Relaxed structures from a DFT study of these cases:
- an O vacancy with added H and F near the interface of amorphous Al2O3 on amorphous InGaZnO4
- an O vacancy near the interface of amorphous Al2O3 on amorphous InGaZnO4

They can include metastable forms and reference structures, such as a clean host or a free molecule. Learned potentials proposed many of the starting structures, and made any amorphous part.

A periodic cell (Al52FGa20HIn20O157Zn20, charge +2), relaxed in r2SCAN:
271
Lattice="11 0 0 0 11 0 0 0 25.6374" pbc="T T T"
H 10.438 9.661 0.117
Ga 8.41 3.769 0.267
O 7.563 9.498 0.26
In 2.633 3.962 0.486
Zn 6.911 0.296 0.556
Zn 3.633 0.523 0.679
O 6.066 7.332 0.923
O 1.366 7.724 0.999
Ga 5.786 5.314 1.132
O 9.12 5.349 1.075
In 3.662 7.566 1.066
O 5.841 3.23 1.189
O 3.934 5.483 1.194
In 0.08 6.096 1.304
O 3.308 9.728 1.526
O 0.322 0.81 1.599
O 3.025 2.183 1.605
O 9.091 2.68 1.602
Zn 0.012 2.786 1.625
Zn 1.414 9.607 1.8
O 5.594 0.309 2.122
O 1 4.341 2.176
In 7.754 8.737 2.162
Ga 5.801 2.071 2.57
O 9.346 7.494 2.727
O 8.639 10.571 2.7
O 6.403 5.49 2.949
Zn 8.463 5.633 2.937
Ga 10.325 0.197 3.018
O 4.297 7.677 3.117
Ga 2.841 1.954 3.406
In 4.39 9.857 3.369
Zn 8.821 2.779 3.512
O 0.931 6.638 3.518
O 0.37 9.641 3.458
O 6.451 9.214 3.827
O 7.102 1.996 3.888
O 4.566 2.628 3.871
O 2.934 0.241 4.024
Zn 4.949 4.609 4.048
Ga 1.288 4.766 3.979
Ga 10.647 7.923 3.985
Zn 2.79 7.093 4.235
O 9.271 4.472 4.279
O 10.042 1.408 4.359
O 1.633 2.888 4.389
In 5.983 7.199 4.417
O 3.135 5.166 4.515
In 7.636 10.997 4.518
Zn 1.64 10.105 4.973
O 3.019 8.765 5.143
O 7.845 6.878 5.229
Ga 5.615 2.3 5.522
Zn 0.036 2.639 5.623
O 6.105 4.107 5.593
O 0.764 4.8 5.832
O 10.684 8.019 5.775
O 8.871 10.112 5.912
O 6.302 0.655 5.962
In 8.255 4.932 6.01
O 4.987 6.73 6.175
In 2.682 3.924 6.332
O 4.013 2.209 6.543
Zn 0.282 6.409 6.742
O 0.966 10.61 6.739
In 8.712 8.164 6.771
In 3.853 8.204 7.021
Zn 2.697 0.78 7.131
O 9.628 2.451 7.081
In 9.927 0.329 7.226
O 1.382 2.416 7.164
Zn 5.588 5.274 7.41
O 9.444 6.184 7.434
O 4.115 10.275 7.437
O 1.794 7.498 7.607
O 7.403 4.402 7.834
O 6.944 8.741 7.827
Ga 0.873 9.099 7.838
In 6.293 10.77 7.854
O 3.887 4.42 7.964
Ga 4.277 2.652 8.504
O 10.136 8.902 8.46
O 8.277 0.333 8.551
O 5.966 1.866 8.588
In 7.994 2.531 8.579
In 0.193 3.034 8.777
O 3.229 1.121 9.105
Zn 8.521 5.494 9.061
O 4.171 8.221 9.147
O 10.798 0.955 9.28
O 5.874 6.008 9.285
O 1.886 9.647 9.356
Ga 3.798 10.1 9.365
Zn 2.207 7.489 9.614
O 9.431 3.801 9.655
In 6.281 8.048 9.678
Zn 1.517 0.459 9.971
O 1.627 3.869 9.997
O 5.581 10.412 9.969
Ga 9.958 7.941 10.089
O 8.288 7.076 10.21
O 4.483 3.341 10.356
Ga 4.664 5.211 10.39
O 0.425 6.904 10.377
In 9.241 0.213 10.536
Zn 5.893 1.447 10.559
O 7.837 1.787 10.707
O 3.149 6.312 10.806
Ga 2.812 2.953 11.162
O 9.724 9.358 11.295
O 2.039 1.353 11.556
In 1.188 5.31 11.607
In 9.117 3.063 11.733
O 3.422 9.34 11.732
O 5.393 5.878 12.035
Zn 7.483 6.382 11.996
Ga 4.218 7.466 11.96
O 5.928 8.403 11.974
Zn 5.095 10.303 12.247
O 5.131 1.226 12.287
O 10.953 3.661 12.294
O 10.044 1.014 12.439
O 2.802 4.135 12.546
O 8.1 4.676 12.469
Ga 0.849 1.247 12.918
Ga 9.82 8.93 13.109
Ga 2.313 9.139 13.238
O 8.322 7.776 13.258
Zn 4.323 4.815 13.44
O 0.568 8.288 13.37
O 3.238 7.389 13.481
O 0.597 5.622 13.633
Ga 5.958 2.016 13.678
O 7.829 2.212 13.745
Ga 6.707 8.465 13.798
O 1.511 10.763 13.794
O 5.879 3.818 14.025
O 6.305 10.228 14.032
Al 0.055 4.011 14.091
Al 7.726 4.103 14.094
O 0.764 2.37 14.332
Al 0.676 7.016 14.618
O 9.545 10.006 14.573
In 9.334 1.119 14.785
O 9.415 3.847 14.86
O 3.131 9.288 15.043
O 7.452 5.619 15.062
O 5.736 7.643 15.225
O 4.129 5.726 15.299
Al 3.649 7.556 15.291
O 5.359 1.469 15.377
Al 1.942 10.488 15.528
O 10.237 7.294 15.585
Al 6.224 10.953 15.648
O 3.074 3.406 15.74
O 1.991 6.811 15.732
Al 5.814 5.752 15.836
Al 1.4 2.522 16.041
O 0.694 4.269 15.978
Al 2.469 5.068 16.026
Al 8.68 6.532 16.006
Al 9.857 9.032 16.072
O 7.864 0.349 16.211
O 2.255 1.011 16.259
O 8.201 8.281 16.321
O 0.516 9.71 16.316
Al 4.614 2.801 16.363
O 10.52 1.904 16.511
Al 9.799 3.606 16.671
O 5.735 4.156 16.772
O 5.573 9.786 16.782
Al 6.541 8.252 16.927
O 8.072 2.876 17.235
O 8.953 5.206 17.189
O 3.978 7.71 17.252
O 6.648 6.43 17.386
Al 7.277 4.4 17.612
O 2.779 10.222 17.715
Al 7.922 1.211 17.754
O 2.543 5.228 17.801
Al 4.222 9.352 17.818
O 4.304 1.988 17.889
O 1.564 2.613 18.013
Al 1.04 9.632 18.018
Al 2.664 1.09 18.095
Al 2.748 6.903 18.27
O 10.354 3.563 18.476
O 1.403 7.995 18.521
O 10.204 9.136 18.46
O 6.502 0.602 18.62
Al 10.906 1.828 18.601
Al 1.2 4.329 18.625
O 9.338 0.873 18.748
O 6.787 8.55 18.706
O 0.885 0.238 18.794
O 0.173 5.784 18.879
Al 7.253 6.839 19.137
Al 9.497 5.094 19.179
Al 10.734 7.484 19.22
O 7.502 4.801 19.33
O 8.99 6.883 19.315
Al 5.135 1.593 19.43
O 4.609 9.408 19.61
Al 9.534 10.343 19.597
Al 6.431 10.047 19.742
O 3.356 0.959 19.867
O 3.506 6.78 19.877
O 1.958 4.267 20.317
O 0.503 1.952 20.421
O 5.986 2.893 20.427
O 6.01 6.46 20.364
O 8.046 10.223 20.463
Al 1.046 0.233 20.663
Al 4.896 7.831 20.676
Al 6.21 4.7 20.782
O 2.15 9.779 20.818
O 5.616 0.434 20.855
O 9.819 4.734 20.906
Al 3.812 10.551 20.89
Al 3.012 5.527 21.014
O 0.147 7.515 20.952
O 10.517 10.388 21.023
Al 1.363 3.028 21.451
O 6.234 8.856 21.468
O 4.444 4.705 21.701
Al 0.117 5.801 21.737
Al 1.729 8.178 21.686
Al 6.634 1.751 21.76
O 3.685 8.171 21.985
O 1.865 6.305 22.103
Al 7.648 9.692 22.086
O 8.306 2.399 22.192
O 7.247 4.906 22.312
Al 8.934 4.208 22.35
O 1.078 0.477 22.499
O 2.761 2.486 22.48
O 0.501 4.004 22.615
O 3.922 10.939 22.707
Al 10.69 10.27 22.801
Al 4.191 3.424 22.902
O 9.126 9.138 22.933
O 7.089 0.188 22.983
O 9.875 5.967 23.044
O 5.666 2.463 23.098
O 0.836 8.83 23.198
Al 2.545 0.877 23.275
Al 9.348 7.511 23.593
Al 4.265 7.998 23.599
Al 5.419 10.908 23.662
Al 8.699 1.709 23.8
Al 6.72 5.777 23.758
O 5.253 6.636 23.954
O 10.049 0.572 24.11
O 9.361 3.572 24.168
O 7.737 7.192 24.184
O 5.445 9.22 24.219
Al 0.148 3.996 24.309
O 4.121 3.55 24.668
O 2.964 8.079 24.743
O 2.211 0.558 24.938
Al 1.219 8.346 24.882
Al 5.746 2.686 25.015
F 10.398 7.649 25.016
O 5.206 0.879 25.134
O 7.538 1.99 25.144
Al 6.601 8.205 25.106
O 6.802 4.657 25.166
O 1.04 5.197 25.235
O 0.623 2.621 25.319
Al 0.489 0.81 25.373
O 0.368 9.886 25.607

A periodic cell (Al52FGa20HIn20O157Zn20, charge +2), relaxed in r2SCAN:
271
Lattice="11 0 0 0 11 0 0 0 25.6374" pbc="T T T"
Ga 8.302 3.642 0.105
O 7.627 9.487 0.228
O 0.239 9.892 0.184
H 8.678 6.122 0.386
In 2.603 3.951 0.461
O 5.81 7.18 0.628
Zn 6.762 0.146 0.68
Zn 3.563 0.549 0.697
O 9.015 5.417 0.96
In 3.696 7.574 1.047
O 1.433 7.786 0.962
O 5.809 3.21 1.139
Ga 5.707 5.275 1.075
O 3.849 5.439 1.248
In 9.419 9.251 1.197
In 0.193 6.163 1.36
Zn 10.985 2.866 1.546
O 3.013 2.213 1.609
O 9.065 2.849 1.553
O 3.342 9.775 1.553
O 0.322 0.931 1.653
Zn 1.474 9.729 1.827
O 5.578 0.342 2.19
O 0.925 4.383 2.236
O 9.714 7.542 2.475
Ga 5.828 2.114 2.566
O 8.815 10.62 2.643
O 6.425 5.558 2.841
Zn 8.422 5.908 3.027
O 4.386 7.737 3.07
Ga 10.427 0.361 3.156
Ga 2.894 2.033 3.425
In 4.358 9.92 3.443
Zn 8.836 2.898 3.48
O 1.097 6.693 3.521
O 0.425 9.73 3.473
O 7.184 1.99 3.792
O 4.631 2.696 3.877
O 2.907 0.326 4.049
Zn 5.027 4.726 4.017
Ga 1.353 4.824 4.003
Ga 10.798 7.963 3.954
O 9.308 4.602 4.191
Zn 2.933 7.117 4.233
In 6.091 7.407 4.319
O 10.096 1.594 4.419
O 1.722 2.972 4.429
O 6.16 9.485 4.381
In 7.602 10.977 4.439
O 3.211 5.206 4.546
O 7.996 6.955 4.967
Zn 1.668 10.159 5.014
O 3.032 8.809 5.114
Ga 5.711 2.406 5.532
O 6.207 4.202 5.514
Zn 0.109 2.78 5.666
O 10.739 8.056 5.73
O 0.805 4.859 5.849
O 8.968 10.175 5.796
In 8.285 5.011 5.946
O 6.664 0.96 6.085
O 5.118 6.803 6.097
In 2.76 3.985 6.343
O 4.114 2.276 6.551
Zn 0.316 6.474 6.749
In 8.769 8.25 6.686
O 0.998 10.679 6.754
In 3.953 8.265 6.947
In 9.952 0.414 7.147
Zn 2.752 0.866 7.109
O 9.71 2.538 7.116
O 1.467 2.49 7.184
Zn 5.645 5.366 7.383
O 9.426 6.265 7.362
O 4.198 10.352 7.354
O 1.841 7.561 7.576
O 7.437 4.444 7.774
O 7.013 8.783 7.773
Ga 0.926 9.165 7.85
In 6.37 10.823 7.794
O 3.971 4.484 7.971
O 10.186 8.92 8.428
O 8.353 0.367 8.518
In 8.023 2.571 8.545
Ga 4.342 2.703 8.527
O 6.011 1.902 8.648
In 0.222 3.07 8.79
Zn 8.521 5.544 9.015
O 3.292 1.146 9.091
O 4.217 8.271 9.068
O 10.867 0.993 9.27
O 5.93 6.065 9.277
O 1.961 9.697 9.344
Ga 3.865 10.161 9.271
O 9.44 3.861 9.642
Zn 2.266 7.52 9.57
In 6.323 8.12 9.647
O 5.647 10.403 9.91
Zn 1.582 0.502 9.977
O 1.653 3.909 10.004
Ga 9.994 7.959 10.052
O 8.319 7.109 10.189
O 0.468 6.929 10.347
O 4.491 3.396 10.369
Ga 4.698 5.259 10.36
In 9.309 0.238 10.499
Zn 5.964 1.409 10.57
O 7.891 1.794 10.681
O 3.187 6.356 10.78
Ga 2.831 2.998 11.18
O 9.757 9.371 11.26
O 2.078 1.385 11.579
In 1.192 5.342 11.606
In 9.135 3.089 11.706
O 3.419 9.341 11.771
O 5.414 5.899 12.027
Zn 7.495 6.388 11.964
Ga 4.228 7.488 11.964
O 5.928 8.431 11.964
O 5.148 1.227 12.27
O 10.971 3.657 12.285
Zn 5.064 10.31 12.286
O 10.06 1.02 12.425
O 8.105 4.683 12.467
O 2.792 4.179 12.564
Ga 0.858 1.244 12.919
Ga 9.811 8.936 13.065
O 8.313 7.784 13.234
Ga 2.298 9.129 13.255
Zn 4.331 4.853 13.425
O 0.551 8.282 13.372
O 3.239 7.367 13.483
O 0.56 5.616 13.628
Ga 5.941 2.021 13.681
O 7.809 2.207 13.739
Ga 6.693 8.455 13.788
O 1.491 10.754 13.813
O 5.865 3.824 14.02
O 6.268 10.213 14.043
Al 0.036 3.999 14.087
Al 7.716 4.098 14.083
O 0.725 2.351 14.347
O 9.513 10.015 14.525
Al 0.647 7.003 14.614
In 9.318 1.133 14.779
O 9.397 3.824 14.861
O 7.435 5.606 15.062
O 3.078 9.257 15.069
O 5.718 7.625 15.223
O 4.105 5.703 15.316
Al 3.621 7.528 15.295
O 5.333 1.462 15.376
O 10.198 7.282 15.562
Al 1.888 10.458 15.558
O 1.959 6.786 15.726
Al 6.194 10.942 15.653
O 3.035 3.384 15.76
Al 5.795 5.722 15.835
O 0.657 4.255 15.99
Al 2.435 5.047 16.036
Al 8.653 6.516 16.017
Al 9.807 9.021 15.993
Al 1.362 2.505 16.059
O 7.839 0.332 16.21
O 2.201 0.987 16.278
O 8.174 8.277 16.317
O 0.437 9.698 16.345
Al 4.577 2.78 16.375
O 10.491 1.897 16.539
Al 9.777 3.604 16.686
O 5.712 4.131 16.784
O 5.532 9.77 16.782
Al 6.507 8.236 16.918
O 8.05 2.852 17.236
O 8.935 5.195 17.194
O 3.947 7.683 17.254
O 6.638 6.408 17.383
Al 7.266 4.379 17.611
O 2.709 10.178 17.715
Al 7.886 1.188 17.758
O 2.484 5.213 17.811
Al 4.17 9.332 17.803
O 4.251 1.944 17.887
O 1.52 2.593 18.035
Al 2.605 1.051 18.113
Al 0.967 9.596 18.056
Al 2.715 6.882 18.278
O 10.307 3.549 18.52
O 1.358 7.951 18.535
O 6.462 0.563 18.626
Al 10.861 1.81 18.611
O 10.187 9.107 18.57
Al 1.165 4.306 18.66
O 6.763 8.526 18.698
O 0.841 0.224 18.821
O 9.291 0.853 18.768
O 0.139 5.743 19.006
Al 7.227 6.82 19.136
O 7.487 4.751 19.337
Al 9.46 5.059 19.283
Al 10.703 7.459 19.295
Al 5.072 1.525 19.415
O 8.955 6.847 19.372
O 4.564 9.372 19.595
Al 9.48 10.329 19.633
Al 6.384 10.004 19.738
O 3.338 0.884 19.871
O 3.489 6.746 19.877
O 1.953 4.219 20.319
O 5.973 6.415 20.337
O 5.948 2.837 20.377
O 0.451 1.943 20.451
O 7.987 10.197 20.481
Al 0.965 0.224 20.699
Al 6.151 4.655 20.741
Al 4.854 7.785 20.66
O 2.045 9.764 20.838
O 5.583 0.371 20.884
Al 3.736 10.451 20.919
Al 2.993 5.485 21.003
O 0.11 7.51 21.026
O 9.736 4.729 21.053
O 10.432 10.401 21.074
O 6.197 8.791 21.441
Al 1.347 3.007 21.466
O 4.408 4.59 21.62
Al 6.537 1.718 21.689
Al 1.686 8.165 21.735
Al 0.123 5.79 21.841
O 3.651 8.28 21.945
O 1.902 6.319 22.098
Al 7.602 9.591 22.074
O 8.225 2.223 22.188
Al 8.792 3.964 22.333
O 7.189 4.79 22.273
O 1.008 0.453 22.538
O 2.732 2.417 22.472
O 0.575 4.038 22.631
O 3.867 10.898 22.74
Al 10.629 10.237 22.836
Al 4.153 3.367 22.874
O 9.067 9.083 22.937
O 7.095 0.086 23.052
O 5.609 2.359 23.079
Al 2.482 0.841 23.303
O 10.146 6.085 23.275
O 0.77 8.838 23.304
Al 4.278 7.956 23.537
O 5.103 6.464 23.574
Al 8.416 1.281 23.724
Al 6.623 5.724 23.673
Al 9.329 7.507 23.66
Al 5.369 10.843 23.672
O 9.933 0.45 24.13
O 9.284 3.711 24.098
O 7.673 7.106 24.175
O 5.511 9.141 24.17
Al 0.058 4.073 24.284
O 4.077 3.483 24.642
O 3.034 8.2 24.725
O 2.12 0.484 24.963
Al 5.686 2.619 24.998
Al 1.339 8.625 24.97
O 7.484 1.916 25.111
O 6.725 4.605 25.086
O 5.164 0.801 25.154
O 0.504 2.6 25.242
Al 6.648 8.208 25.156
O 1.006 5.162 25.309
F 9.971 7.722 25.305
Al 0.386 0.774 25.418

A periodic cell (Al52FGa20HIn20O157Zn20, charge +1, net moment 1 μB), relaxed in r2SCAN:
271
Lattice="11 0 0 0 11 0 0 0 25.6374" pbc="T T T"
O 0.272 10.15 0.05
H 10.363 9.842 0.135
Ga 8.283 3.795 0.22
In 2.548 3.894 0.449
O 7.5 9.464 0.39
Zn 6.878 0.297 0.578
O 5.758 7.128 0.599
Zn 3.615 0.536 0.705
O 1.384 7.72 0.942
O 9.072 5.362 0.985
O 5.822 3.227 1.124
Ga 5.648 5.242 1.055
In 3.646 7.533 1.077
O 3.791 5.387 1.259
In 10.959 6.263 1.404
O 3.298 9.737 1.505
O 0.3 1.148 1.636
O 3.094 2.216 1.628
O 8.945 2.741 1.581
Zn 10.832 3.046 1.627
Zn 1.37 9.579 1.566
O 5.553 0.369 2.091
O 0.958 4.51 2.127
In 7.901 8.79 2.337
Ga 5.745 2.122 2.55
O 9.592 7.47 2.714
O 8.71 10.659 2.735
O 6.373 5.5 2.844
Zn 8.389 5.675 2.847
Ga 10.402 0.32 2.997
O 4.382 7.734 3.088
In 4.397 9.919 3.349
Ga 2.853 2.021 3.412
O 0.452 9.746 3.385
Zn 8.776 2.834 3.51
O 1.093 6.743 3.58
O 7.057 2.05 3.864
O 4.574 2.719 3.885
Ga 1.351 4.859 3.949
Zn 4.982 4.703 4.011
Ga 10.811 8.023 4.012
O 6.413 9.434 4
O 3.004 0.339 4.082
O 9.245 4.546 4.211
O 1.619 2.975 4.326
Zn 2.923 7.146 4.268
O 10.015 1.485 4.38
In 6.085 7.322 4.354
In 7.705 0.111 4.571
O 3.182 5.208 4.554
Zn 1.686 10.18 4.923
O 3.069 8.843 5.136
O 7.926 6.976 5.213
Ga 5.687 2.41 5.504
Zn 0.054 2.73 5.596
O 6.149 4.223 5.564
O 0.777 4.84 5.806
O 10.791 8.118 5.811
O 8.944 10.161 5.928
In 8.284 5.02 5.972
O 6.588 0.935 6.127
O 5.069 6.812 6.119
In 2.721 3.983 6.327
O 4.083 2.276 6.541
Zn 0.333 6.446 6.726
O 1.027 10.669 6.714
In 8.765 8.229 6.775
In 3.929 8.267 6.985
Zn 2.748 0.841 7.075
O 1.431 2.471 7.131
O 9.695 2.501 7.105
In 9.99 0.383 7.232
Zn 5.623 5.337 7.367
O 9.491 6.241 7.418
O 4.221 10.35 7.384
O 1.861 7.518 7.589
Ga 0.913 9.113 7.746
O 7.447 4.446 7.8
O 7.005 8.802 7.857
In 6.363 10.832 7.874
O 3.93 4.475 7.972
In 8.018 2.567 8.549
Ga 4.315 2.695 8.502
O 10.196 8.937 8.451
O 8.342 0.375 8.574
O 5.997 1.918 8.66
In 0.225 3.066 8.754
Zn 8.556 5.529 9.031
O 3.249 1.155 9.073
O 4.212 8.282 9.113
O 10.846 0.997 9.295
O 5.896 6.044 9.267
O 1.939 9.68 9.29
Ga 3.842 10.172 9.283
O 9.454 3.838 9.641
Zn 2.241 7.559 9.598
In 6.302 8.082 9.678
Zn 1.558 0.464 9.965
O 1.642 3.89 9.998
O 5.588 10.457 9.99
Ga 9.993 7.964 10.062
O 8.322 7.094 10.202
Ga 4.665 5.242 10.348
O 4.479 3.374 10.363
O 0.462 6.94 10.385
In 9.284 0.248 10.544
Zn 5.922 1.498 10.6
O 7.87 1.81 10.72
O 3.164 6.351 10.781
Ga 2.814 2.966 11.166
O 9.755 9.374 11.28
O 2.056 1.353 11.569
In 1.208 5.338 11.608
In 9.15 3.1 11.698
O 3.394 9.325 11.781
O 5.401 5.89 12.013
Zn 7.481 6.37 11.969
Ga 4.212 7.478 11.965
O 5.916 8.421 11.961
Zn 5.071 10.316 12.212
O 5.116 1.24 12.301
O 10.971 3.68 12.283
O 10.062 1.033 12.474
O 2.808 4.16 12.541
O 8.095 4.667 12.467
Ga 0.875 1.228 12.946
Ga 9.811 8.899 13.074
O 8.301 7.767 13.229
Ga 2.299 9.115 13.279
Zn 4.333 4.838 13.419
O 0.552 8.259 13.398
O 3.244 7.35 13.497
Ga 5.928 2.014 13.71
O 0.62 5.598 13.658
O 7.793 2.193 13.773
Ga 6.686 8.456 13.783
O 1.487 10.738 13.845
O 5.868 3.823 14.03
O 6.279 10.214 14.039
Al 0.063 3.989 14.084
Al 7.727 4.078 14.086
O 0.844 2.397 14.321
O 9.516 9.981 14.525
Al 0.659 6.985 14.645
In 9.296 1.092 14.775
O 9.423 3.814 14.844
O 7.45 5.585 15.06
O 3.078 9.236 15.084
O 5.722 7.61 15.213
O 4.117 5.684 15.319
Al 3.638 7.512 15.306
O 5.342 1.447 15.405
O 10.201 7.254 15.584
Al 1.897 10.439 15.593
Al 6.204 10.922 15.661
O 3.053 3.366 15.79
Al 5.81 5.695 15.829
O 1.976 6.77 15.754
O 0.67 4.232 16.04
Al 2.457 5.029 16.049
Al 8.646 6.495 16.043
Al 9.81 9.004 15.999
Al 1.377 2.481 16.062
O 7.853 0.283 16.225
O 2.221 0.97 16.302
O 8.18 8.263 16.318
Al 4.584 2.752 16.411
O 0.434 9.688 16.367
O 10.503 1.859 16.467
Al 9.795 3.553 16.668
O 5.722 4.106 16.789
O 5.529 9.751 16.778
Al 6.511 8.224 16.918
O 8.064 2.796 17.221
O 8.932 5.14 17.187
O 3.97 7.666 17.26
O 6.657 6.397 17.36
Al 7.275 4.314 17.608
O 2.717 10.156 17.723
Al 7.913 1.138 17.777
O 2.527 5.19 17.824
Al 4.184 9.314 17.826
O 4.266 1.921 17.924
Al 2.619 1.029 18.146
O 1.52 2.562 18.062
Al 0.974 9.586 18.081
Al 2.728 6.87 18.274
O 10.308 3.5 18.509
O 1.363 7.931 18.503
O 6.485 0.525 18.631
Al 1.156 4.3 18.609
O 10.203 9.105 18.606
Al 10.888 1.788 18.696
O 6.778 8.51 18.692
O 9.325 0.829 18.794
O 0.856 0.204 18.864
O 0.115 5.733 18.86
Al 7.222 6.799 19.12
Al 9.457 5.045 19.198
Al 10.704 7.432 19.24
O 7.491 4.716 19.318
O 8.953 6.827 19.322
Al 5.101 1.489 19.451
O 4.582 9.335 19.604
Al 9.523 10.318 19.701
Al 6.409 9.968 19.768
O 3.329 0.854 19.895
O 3.463 6.759 19.893
O 1.872 4.26 20.311
O 5.959 6.375 20.293
O 5.99 2.78 20.405
O 0.459 1.901 20.522
O 8.013 10.196 20.508
Al 6.149 4.61 20.728
Al 4.882 7.76 20.684
Al 1.002 0.173 20.756
O 2.066 9.704 20.811
O 5.567 0.328 20.866
Al 3.758 10.417 20.94
O 9.774 4.726 20.962
Al 2.981 5.477 20.987
O 0.141 7.437 20.961
O 10.47 10.355 21.154
O 6.254 8.757 21.435
Al 1.335 3.033 21.478
O 4.388 4.552 21.542
Al 1.703 8.133 21.716
Al 6.568 1.63 21.768
Al 0.112 5.773 21.773
O 3.676 8.275 21.955
O 8.263 2.257 22.146
O 1.905 6.29 22.131
Al 7.625 9.627 22.123
Al 8.809 4 22.238
O 7.232 4.819 22.222
O 2.726 2.445 22.451
O 1.113 0.317 22.59
O 0.54 4.069 22.625
O 3.881 10.901 22.754
Al 4.157 3.398 22.862
O 7.001 0.099 22.994
O 9.096 9.13 23.035
Al 10.712 10.185 22.956
O 5.634 2.447 23.068
O 10.04 6.016 23.219
Al 2.538 0.885 23.326
O 0.786 8.59 23.314
O 5.163 6.388 23.395
Al 4.301 7.84 23.525
Al 6.689 5.73 23.645
Al 9.336 7.518 23.734
Al 5.367 10.786 23.698
Al 8.696 1.736 23.809
O 10.068 0.694 24.125
O 9.274 3.603 24.06
Al 10.976 4.39 24.241
O 7.662 7.154 24.157
O 5.439 9.082 24.204
O 4.064 3.531 24.627
Al 1.293 7.509 24.735
O 3.037 7.725 24.685
O 2.171 0.844 25.005
Al 5.703 2.657 24.957
O 5.175 0.833 25.111
O 7.498 1.969 25.108
O 6.715 4.607 25.051
O 0.922 5.686 25.067
F 10.168 7.767 25.245
Al 6.629 8.199 25.182
O 0.589 3.015 25.331
Al 0.444 1.006 25.434
